Relaxed surfaces of VMgO2 (R-3m)

Miller indices refer to the conventional cell with roughly a = 3.0 Å, c = 14.9 Å. A slab's termination, or an adsorbate's site, needn't be the most stable one. Unless it was free, the lattice is the bulk crystal's, which may come from another functional.

A (10-14) slab (20 Mg, 40 O and 20 V atoms), relaxed in r2SCAN:
80
Lattice="6.7417 0 0 -1.5071 10.6764 0 0 0 23.1608" pbc="T T F"
O 5.987 2.023 7.254
O 0.513 4.694 7.313
O 1.863 7.361 7.254
O 3.13 10.032 7.313
O 2.03 0.645 7.388
Mg 4.008 1.342 7.364
V 1.293 2.699 7.363
O 3.375 3.316 7.377
Mg 5.31 4.014 7.367
V 2.542 5.309 7.438
O 4.647 5.983 7.388
Mg -0.116 6.68 7.364
V 3.91 8.037 7.363
O -0.75 8.654 7.377
Mg 1.186 9.352 7.367
V 5.159 10.647 7.438
Mg 2.093 0.648 9.447
O 4.08 1.338 9.415
V 6.158 2.004 9.392
Mg 4.71 5.986 9.447
O -0.044 6.677 9.415
V 2.034 7.343 9.392
O 1.454 2.643 9.474
Mg 3.402 3.315 9.457
O 5.344 3.994 9.457
V 0.634 4.641 9.509
O 2.72 5.301 9.519
O 4.072 7.981 9.474
Mg -0.723 8.653 9.457
O 1.219 9.332 9.457
V 3.251 9.979 9.509
O -1.405 10.639 9.519
O 2.131 0.662 11.517
V 4.216 1.323 11.537
O 4.748 6 11.517
V 0.092 6.661 11.537
O 6.257 1.961 11.592
Mg 1.456 2.64 11.58
O 3.396 3.319 11.569
V 5.437 3.957 11.624
O 0.781 4.618 11.644
Mg 2.764 5.309 11.58
O 2.132 7.299 11.592
Mg 4.073 7.978 11.58
O -0.728 8.657 11.569
V 1.312 9.295 11.624
O 3.398 9.956 11.644
Mg -1.36 10.647 11.58
O 2.809 5.317 13.642
O -1.316 10.656 13.642
V 2.278 0.639 13.652
O 4.309 1.286 13.704
Mg 6.251 1.965 13.704
O 1.457 2.637 13.687
O 5.573 3.941 13.746
Mg 0.819 4.632 13.714
V 4.895 5.977 13.652
O 0.185 6.624 13.704
Mg 2.127 7.303 13.704
O 4.074 7.975 13.687
O 1.448 9.279 13.746
Mg 3.436 9.97 13.714
V 3.495 3.275 13.769
V -0.63 8.614 13.769
V 2.987 5.309 15.723
V -1.138 10.648 15.723
O 2.399 0.586 15.848
Mg 4.343 1.266 15.793
O 6.278 1.964 15.784
V 1.618 2.58 15.798
Mg 5.645 3.938 15.797
O 0.881 4.635 15.773
O 5.016 5.924 15.848
Mg 0.218 6.604 15.793
O 2.154 7.302 15.784
V 4.235 7.919 15.798
Mg 1.52 9.276 15.797
O 3.499 9.973 15.773
O 3.666 3.257 15.907
O -0.458 8.595 15.907

A (10-17) slab (16 Mg, 32 O and 16 V atoms), relaxed in r2SCAN with the first 24 atoms held:
64
Lattice="5.9043 0 0 -1.476 7.8496 0 0 0 27.3568" pbc="T T F"
V -0.069 3.774 11.394
V 2.883 3.774 11.394
O 1.443 5.286 11.85
O 4.395 5.286 11.85
Mg 0 6.705 12.216
Mg 2.952 6.705 12.216
O 0.033 0.274 12.583
O 2.985 0.274 12.583
V 1.545 1.786 13.039
V 4.497 1.786 13.039
O 0.033 3.298 13.495
O 2.985 3.298 13.495
Mg 1.476 4.717 13.862
Mg 4.428 4.717 13.862
O -0.033 6.137 14.228
O 2.92 6.137 14.228
V 1.407 7.648 14.684
V 4.36 7.648 14.684
O 1.443 1.31 15.141
O 4.395 1.31 15.141
Mg 0 2.73 15.507
Mg 2.952 2.73 15.507
O 1.509 4.149 15.873
O 4.461 4.149 15.873
Mg -0.015 5.043 7.264
Mg 2.937 5.043 7.264
O 1.445 6.334 7.692
O 4.398 6.334 7.692
V -0.046 7.807 8.163
V 2.906 7.807 8.163
O -0.028 1.409 8.615
O 2.924 1.409 8.615
Mg 1.464 2.781 8.905
Mg 4.416 2.781 8.905
O 0.029 4.242 9.239
O 2.982 4.242 9.239
V 1.546 5.752 9.749
V 4.498 5.752 9.748
O 0.038 7.265 10.205
O 2.99 7.265 10.205
Mg -0.001 0.855 10.586
Mg 2.951 0.855 10.586
O 1.441 2.274 10.958
O 4.393 2.274 10.958
V 0.065 5.653 16.32
V 3.017 5.653 16.32
O 1.507 7.163 16.761
O 4.459 7.163 16.761
Mg 1.481 0.706 17.127
Mg 4.434 0.706 17.127
O -0.019 2.13 17.538
O 2.933 2.13 17.538
V 1.44 3.673 18.061
V 4.392 3.673 18.061
O -0.019 5.188 18.383
O 2.933 5.188 18.383
Mg 1.475 6.553 18.753
Mg 4.427 6.553 18.753
O 1.489 0.137 19.142
O 4.441 0.137 19.142
V 0.066 1.65 19.54
V 3.018 1.65 19.541
O 1.536 2.765 19.911
O 4.489 2.765 19.91
